Relaxed structures: amorphous La47Si47Ta6 oxide

A learned potential made each cell by melting and quenching, and set its density. DFT then relaxed only the atoms.

A cell of the glass (La14O52Si13Ta2), relaxed in r2SCAN:
81
Lattice="10.6194 0 0 0 10.6194 0 0 0 10.6194" pbc="T T T"
O 2.752 10.519 0.008
O 0.004 0.129 0.219
Si 1.479 0.861 0.196
La 3.193 3.319 0.175
O 5.201 2.006 0.348
O 9.22 5.649 0.262
O 4.397 7.769 0.326
O 8.838 8.797 0.348
Si 10.337 9.197 0.656
O 10.276 3.453 1.145
La 2.447 6.714 1.221
O 7.064 3.365 1.536
O 1.704 1.621 1.643
Si 5.821 2.372 1.825
La 7.448 9.614 2.082
La 3.818 0.047 2.237
O 2.035 4.392 2.241
O 6.932 7.164 2.326
O 10.372 9.104 2.285
O 4.504 3.012 2.543
O 2.301 8.886 2.463
O 6.182 0.957 2.571
La 8.053 5.09 2.626
Ta 0.666 3.102 2.799
O 4.282 6.382 2.876
O 5.346 9.006 3.041
Si 5.532 7.376 3.17
O 0.91 6.973 3.284
Si 0.97 8.632 3.319
O 9.765 1.9 3.587
O 10.317 4.647 3.653
O 1.796 2.611 4.212
La 3.655 4.345 4.342
O 8.234 10.339 4.441
O 3.636 0.366 4.453
O 6.603 4.331 4.504
Si 0.261 5.975 4.47
O 5.996 7.169 4.718
Si 8.931 1.185 4.795
O 0.783 9.304 4.751
O 9.599 6.777 4.98
O 7.605 2.029 5.328
La 5.647 0.146 5.466
O 1.46 5.58 5.463
La 1.821 0.766 5.717
Si 6.736 3.382 5.789
O 5.194 2.658 6.012
O 9.913 0.951 6.091
La 9.388 8.721 6.218
O 4.301 5.737 6.444
O 4.736 8.805 6.521
Ta 5.577 7.152 6.569
O 2.731 3.273 6.687
O 7.418 7.379 7.054
O 7.187 3.898 7.223
O 3.67 0.91 7.265
Si 4.039 2.505 7.264
La 2.236 5.481 7.718
O 6.153 0.195 7.825
O 0.796 9.875 8.033
O 10.395 7.416 8.094
O 8.528 9.724 8.314
La 9.953 1.331 8.527
O 2.41 7.782 8.475
O 4.518 3.151 8.644
O 5.242 7.244 8.586
Si 0.932 8.396 8.687
La 4.238 9.553 8.878
Si 7.236 10.479 8.98
O 9.46 3.576 9.236
La 8.128 7.227 9.35
La 6.859 3.408 9.503
O 7.872 1.244 9.574
O 1.419 1.962 9.648
O 1.103 4.922 10.003
Si 4.983 6.548 10.044
O 3.74 5.482 10.063
O 6.452 9.596 10.105
O 6.379 5.77 10.312
Si 10.209 4.423 10.417
O 0.764 8.309 10.402

A cell of the glass (La13O50Si14Ta), relaxed in r2SCAN:
78
Lattice="10.4802 0 0 0 10.4802 0 0 0 10.4802" pbc="T T T"
O 9.062 3.539 0.065
O 10.23 9.933 0.098
O 1.424 5.694 0.329
O 5.523 0.814 0.375
O 1.4 3.11 0.487
O 7.012 8.767 0.562
La 1.075 8.018 0.771
Si 7.657 7.334 0.973
O 9.236 7.227 1.204
La 10.083 1.744 1.259
O 5.674 3.293 1.281
Si 1.295 4.47 1.39
O 2.568 9.988 1.508
La 5.086 5.526 1.63
La 5.099 9.394 1.813
O 2.741 4.511 2.245
O 0.093 4.505 2.441
O 6.98 6.787 2.375
O 3.725 7.495 2.671
Si 2.468 0.253 2.953
O 4.043 0.76 3.141
O 1.128 1.094 3.143
O 8.546 2.168 3.153
O 0.842 7.489 3.172
La 5.914 2.21 3.377
La 9.283 6.176 3.415
Si 3.116 4.433 3.835
O 4.743 4.378 3.764
O 6.646 9.915 3.852
Ta 2.489 7.575 4.061
O 2.434 9.62 4.234
O 2.505 3.159 4.604
O 2.487 5.727 4.552
Si 8.708 1.916 4.733
O 8.729 8.154 4.887
O 8.939 0.289 4.974
Si 7.811 9.499 4.961
O 7.313 2.419 5.365
O 4.747 2.085 5.474
O 3.834 7.77 5.621
O 9.941 2.558 5.657
O 9.151 5.127 5.75
Si 3.293 2.678 5.937
La 4.792 10.149 5.86
O 1.339 7.848 6.028
La 0.782 0.165 6.059
O 6.994 9.517 6.363
O 2.535 1.464 6.633
Si 9.711 3.9 6.661
Si 2.756 7.919 6.842
O 3.653 3.868 6.962
La 6.019 3.381 7.143
La 9.729 7.188 7.1
O 2.994 9.412 7.353
O 0.49 4.458 7.481
O 9.536 9.721 7.679
O 8.612 3.329 7.79
O 6.683 5.429 7.777
O 5.277 0.509 7.951
O 2.987 6.84 8.038
O 1.076 0.503 8.555
O 5.496 7.638 8.619
O 8.053 7.609 8.554
Si 6.8 6.627 8.784
La 7.242 9.958 8.779
O 0.689 8.257 8.891
La 2.325 4.319 8.956
Si 0.065 9.789 8.987
La 3.317 0.359 9.232
Si 8.373 2.792 9.348
Si 4.055 7.197 9.262
O 6.691 2.839 9.402
O 8.662 1.221 9.483
O 4.11 2.677 9.607
O 4.159 5.756 9.97
O 3.629 8.421 10.21
Si 5.469 2.391 10.432
O 6.948 6.231 10.39

A cell of the glass (La14O52Si13Ta2), relaxed in r2SCAN:
81
Lattice="10.6194 0 0 0 10.6194 0 0 0 10.6194" pbc="T T T"
O 0.758 3.374 0.065
O 3.491 3.639 0.308
O 6.98 0.496 0.494
O 6.771 5.533 1.037
O 2.502 9.012 1.107
O 1.236 1.041 1.189
La 4.934 9.84 1.187
Ta 2.394 2.54 1.4
La 10.616 5.461 1.499
O 6.238 3.086 1.645
O 3.91 1.338 1.682
O 9.807 9.864 1.662
La 4.353 5.48 1.9
O 2.15 6.45 1.975
Si 7.168 4.359 2.098
O 8.748 4.023 2.178
La 9.666 1.646 2.318
Si 2.636 7.967 2.327
O 0.869 3.215 2.615
O 4.277 7.894 2.647
O 9.938 7.404 2.785
Si 9.462 8.933 2.936
O 3.199 3.569 3.01
O 7.855 9.185 3.267
O 6.439 4.744 3.524
O 5.576 10.469 3.607
O 2.048 8.475 3.728
La 5.208 2.35 3.751
O 7.795 1.245 3.916
O 10.241 9.666 4.207
Si 7.143 10.372 4.152
O 0.401 1.567 4.455
Ta 1.661 3.219 4.464
O 1.208 5.003 4.569
La 3.988 9.049 5.031
O 3.151 2.209 5.138
Si 0.309 0.106 5.243
La 0.659 7.219 5.223
O 9.039 7.414 5.517
La 7.53 5.819 5.595
O 1.757 10.224 5.742
O 7.163 10.151 5.744
O 5.434 7.197 5.838
O 6.105 2.882 5.987
O 9.192 4.037 6.117
O 2.89 7.097 6.06
O 4.452 4.791 6.232
O 9.92 0.266 6.494
La 8.156 1.833 6.516
O 1.099 3.19 6.481
Si 4.229 6.376 6.536
Si 5.231 3.648 7.136
Si 10.47 4.031 7.108
O 4.346 10.158 7.108
La 2.566 1.255 7.321
La 8.472 8.857 7.355
O 0.299 5.526 7.559
O 7.746 6.723 7.705
O 4.231 2.685 7.943
O 0.124 8.075 8.133
O 4.269 6.423 8.177
O 6.196 4.247 8.305
O 9.943 3.167 8.409
Si 4.607 9.655 8.618
O 7.376 1.275 8.664
Si 0.333 6.628 8.802
O 3.254 8.716 8.98
O 5.929 8.833 9.031
O 0.95 1.189 9.09
Si 3.356 7.133 9.349
La 6.543 6.399 9.449
O 1.865 6.541 9.44
O 8.919 9.859 9.535
O 4.356 0.298 9.638
Si 0.006 2.369 9.671
Si 8.091 0.553 9.937
La 5.454 2.382 10.071
O 9.992 6.3 10.054
O 9.322 1.647 10.447
La 0.646 9.77 10.405
O 4.31 6.852 10.614

A cell of the glass (La14O54Si14Ta2), relaxed in r2SCAN:
84
Lattice="10.7367 0 0 0 10.7367 0 0 0 10.7367" pbc="T T T"
La 8.86 1.492 0.09
O 1.875 4.197 0.071
O 4.428 6.768 0.092
O 4.68 4.228 0.301
Si 7.238 9.159 0.644
O 8.74 9.748 0.617
O 8.366 6.196 0.657
O 6.474 2.33 0.879
O 6.175 10.381 1.027
Si 4.645 5.63 1.191
La 10.604 5.274 1.297
O 0.558 7.711 1.625
O 10.52 1.003 1.712
Si 6.328 1.034 1.846
La 3.189 2.911 2.012
O 6.096 5.692 1.993
Si 7.501 6.547 1.965
O 7.197 8.161 1.987
O 9.233 3.305 2.124
O 3.528 5.305 2.308
O 7.754 1.137 2.581
Si 10.462 2.308 2.639
O 0.977 3.32 2.569
O 5.162 1.46 2.918
O 8.275 5.929 3.234
Si 0.849 7.68 3.243
La 7.328 3.655 3.45
O 0.478 6.097 3.634
O 2.377 7.934 3.693
La 8.704 9.985 3.668
O 10.463 8.512 4.079
O 10.191 1.783 4.189
O 6.287 10.3 4.196
O 3.439 3.236 4.284
Si 5.543 0.955 4.52
La 2.615 5.327 4.582
La 4.286 8.854 4.807
O 7.764 8.223 4.986
O 9.009 3.877 5.131
O 4.793 6.65 5.122
O 6.448 2.136 5.166
O 4.172 0.582 5.264
La 9.299 6.445 5.344
Si 10.26 2.849 5.474
O 0.936 3.547 5.685
O 6.589 5.019 6.183
O 8.744 10.178 6.328
Si 5.187 5.805 6.449
O 1.159 0.657 6.509
La 2.973 2.236 6.465
Si 7.641 8.887 6.477
O 2.893 8.428 6.638
O 3.81 4.916 6.698
O 9.668 1.996 6.77
O 6.136 9.256 6.92
O 0.814 6.61 7.062
La 7.541 3.118 7.171
Ta 10.357 0.105 7.287
O 8.393 7.788 7.397
Si 1.655 7.997 7.545
O 9.356 5.156 7.585
O 0.443 9.075 7.753
O 5.305 6.629 7.889
Si 0.017 5.656 8.216
O 3.646 0.286 8.418
O 4.357 3.061 8.439
O 1.108 4.419 8.406
La 4.644 8.922 8.728
O 6.864 1.635 9.032
O 2.313 7.676 9.002
O 10.096 0.33 9.103
La 3.464 5.387 9.091
La 7.66 6.39 9.094
O 1.794 2.019 9.238
O 6.728 4.226 9.22
O 10.483 6.452 9.595
Si 2.907 0.86 9.731
Si 1.026 3.372 9.703
Ta 5.579 2.779 9.81
O 6.716 8.471 10.038
O 10.237 3.278 10.17
La 0.393 9.012 10.406
O 2.162 10.408 10.519
O 4.01 1.61 10.703

A cell of the glass (La14O54Si14Ta2), relaxed in r2SCAN:
84
Lattice="10.7367 0 0 0 10.7367 0 0 0 10.7367" pbc="T T T"
O 8.494 3.196 0.086
Si 0.395 8.595 0.27
La 7.271 7.335 0.722
La 3.655 9.359 0.668
O 10.115 7.479 0.979
O 10.4 1.641 1.075
O 6.163 3.545 1.142
Si 8.858 2.088 1.225
O 8.036 0.651 1.299
O 6.077 9.407 1.279
O 1.321 9.29 1.393
O 3.944 1.076 1.472
O 0.548 5.083 1.57
O 3.283 7.194 1.739
O 3.557 4.635 1.987
Si 10.212 6.171 2.033
O 8.645 5.76 2.136
Si 7.022 10.375 2.151
La 1.857 2.875 2.258
O 5.699 6.303 2.324
Si 4.093 6.062 2.539
La 10.372 10.402 2.645
O 8.664 2.734 2.725
Si 4.523 0.929 2.972
O 7.97 9.387 3.045
O 6.135 0.644 3.084
La 6.894 4.468 3.197
O 3.921 10.119 3.312
O 1.177 1.027 3.425
O 10.685 6.859 3.468
O 4.115 2.154 3.909
O 1.664 8.86 3.998
O 3.939 5.908 4.209
Si 8.928 2.378 4.35
Si 3.054 9.536 4.537
O 9.337 0.835 4.6
Si 0.756 7.656 4.589
O 10.161 3.297 4.831
O 7.538 2.844 5.048
O 7.305 6.126 5.044
O 3.926 8.291 5.222
La 7.175 8.541 5.29
O 1.755 6.659 5.423
Si 3.436 6.739 5.53
O 10.364 8.416 5.476
O 2.798 10.644 5.632
La 0.844 1.366 5.728
O 2.008 3.406 5.861
La 4.203 3.227 6.103
Si 7.314 5.588 6.581
La 0.314 4.667 6.724
O 4.066 6.04 6.819
O 6.097 9.763 6.892
O 6.225 4.431 7.01
Si 10.154 9.011 7.043
O 8.553 9.177 7.047
O 8.732 4.997 7.062
O 0.248 10.342 7.345
O 6.695 6.85 7.434
La 8.075 2.647 7.536
O 3.918 1.705 7.644
O 2.44 8.184 7.619
O 10.466 2.587 7.741
La 3.808 10.056 7.713
O 10.577 7.725 7.949
Si 1.36 7.391 8.441
O 1.479 5.782 8.487
Ta 5.269 5.89 8.555
Ta 7.144 9.924 8.566
O 8.282 0.635 8.7
O 4.177 4.488 9.122
O 6.471 2.789 9.298
O 5.536 10.482 9.415
La 0.452 1.001 9.509
O 4.634 7.214 9.636
O 7.638 8.517 9.634
O 2.647 0.042 9.715
O 6.788 5.312 9.92
La 4.228 2.056 9.952
O 1.466 7.771 10.064
O 10.273 9.738 10.334
Si 6.935 3.748 10.498
O 2.122 2.989 10.708
La 2.445 5.361 10.666

A cell of the glass (La13O50Si14Ta), relaxed in r2SCAN:
78
Lattice="10.4802 0 0 0 10.4802 0 0 0 10.4802" pbc="T T T"
O 3.052 8.397 0.008
O 8.388 5.716 0.054
O 2.637 2.732 0.369
La 4.454 4.714 0.532
O 6.842 7.715 0.734
O 10.297 8.323 0.876
La 7.41 1.098 0.98
O 5.514 9.901 1.331
O 9.759 1.755 1.462
La 0.027 5.991 1.509
O 2.459 6.164 1.462
Si 3.01 7.705 1.455
Si 2.269 2.615 1.939
Si 5.905 8.414 1.858
O 6.277 4.733 2.039
O 4.564 7.465 2.022
O 2.236 1.046 2.272
O 0.928 3.501 2.377
Si 9.91 2.839 2.65
O 8.901 4.145 2.622
O 2.235 8.5 2.629
O 8.488 10.092 2.662
O 3.485 3.33 2.799
La 0.426 10.116 2.773
O 7.097 2.357 2.99
Si 7.225 4 3.088
O 6.697 8.326 3.288
O 0.334 6.415 3.773
Si 7.884 9.272 3.905
O 9.893 1.986 4.019
La 2.824 6.809 4.424
Si 3.564 3.163 4.451
O 9.199 8.415 4.53
O 7.076 4.342 4.686
O 4.652 2.055 4.955
Si 10.24 7.238 5.045
O 2.166 2.605 5.098
O 3.747 4.629 5.097
O 7.392 10.182 5.132
O 1.007 0.212 5.211
O 4.036 8.765 5.172
La 7.074 2.03 5.471
O 1.104 7.74 5.791
Ta 0.227 1.833 5.876
La 3.204 0.371 6.02
O 9.947 3.696 5.987
O 9.317 6.308 6.057
Si 4.599 8.199 6.6
O 4.011 6.665 6.726
O 6.196 8.039 6.666
O 9.26 1.133 6.816
Si 9.975 5.026 6.873
La 6.505 5.697 7.027
La 2.981 3.891 7.441
O 0.978 5.334 7.388
O 1.281 2.049 7.487
La 8.078 9.492 7.504
O 5.693 3.407 7.616
O 6.473 0.867 7.69
O 3.809 9.105 7.712
O 3.902 1.564 8.121
O 8.808 4.828 8.054
Si 5.492 1.962 8.395
La 2.149 7.295 8.383
O 7.757 7.513 8.694
O 0.128 8.528 8.662
O 3.208 5.28 9.146
La 0.028 1.91 9.534
O 6.017 5.781 9.465
Si 8.906 4.417 9.669
O 8.265 2.961 9.85
O 9.014 10.299 9.814
O 5.526 1.918 10.04
Si 7.206 6.752 9.98
Si 10.336 9.299 10.05
O 10.455 4.32 10.123
O 1.062 10.426 10.338
La 3.536 0.319 10.459
